Ru5AuGa6 (Immm)

The starting structure is a guess, made by putting other elements into another crystal's structure, and relaxing or resizing it with learned potentials.

How was it computed?
r2SCAN: meta-GGA DFT (our DFT code), gave the structure
HSE06: hybrid DFT (our DFT code), at the r2SCAN geometry
PBEsol: plane-wave DFT (our DFT code), relaxed for itself

Computing times, on virtual CPUs of a shared AMD EPYC server
Method | k-points | One run
r2SCAN (our DFT code) | 7×7×7 | 1.9 min on 1 CPU
r2SCAN (VASP) | 7×7×7 | not given
PBEsol (our DFT code) | 7×7×7 | 72 s on 1 CPU
TM (VASP) | 7×7×7 | not given
r2SCAN+rVV10+SOC (our DFT code) | 7×7×7 | 94 s on 4 CPUs
HSE06 (our DFT code) | 7×7×7 | 69 s on 12 CPUs
One run is the wall time to compute the 12-atom cell from scratch, at fixed geometry with those k-points, plus any analysis of its bands, orbitals and charges, which differs between methods.

HSE06 tends to make a metal's bands too wide and its moments too large, so a GGA is often nearer to measurement. The density of states is a broadened average over interpolated bands, and can be 20% or more from the value at the Fermi level itself.

What does the calculation predict?
Property | Method and value
Formation energy (eV/atom) | r2SCAN gives −0.335, PBEsol gives −0.322
Volume per atom (Å³) | r2SCAN gives 13.83, PBEsol gives 13.70
Bulk modulus (GPa) | PBEsol gives 211
Density of states within 0.4 eV of E_F (states/eV per atom) | r2SCAN gives 0.42, HSE06 gives 0.25, PBEsol gives 0.50
Shear modulus (GPa) | PBEsol gives 93
Debye temperature from elasticity (K) | PBEsol gives 398

It has no band gap in r2SCAN, and the states at the Fermi level are mainly Ru d. It has none in HSE06 either.

What is known of its stability?
At 0 K, PBEsol finds no imaginary vibration at the zone centre.

Where are the atoms?
The crystal is orthorhombic (Immm). Its primitive cell in fractional coordinates:
a, b, c = 4.267, 6.085, 7.391 Å; α, β, γ = 114.31°, 106.78°, 90°
Ga 0.5 0.7727 0
Ga 0.5 0.2273 0
Ga 0.8259 0.0639 0.6518
Ga 0.1741 0.9361 0.3482
Ga 0.8259 0.5879 0.6518
Ga 0.1741 0.4121 0.3482
Ru 0 0 0
Ru 0.6543 0.6543 0.3085
Ru 0.3457 0.3457 0.6915
Ru 0.33 0.83 0.66
Ru 0.67 0.17 0.34
Au 0 0.5 0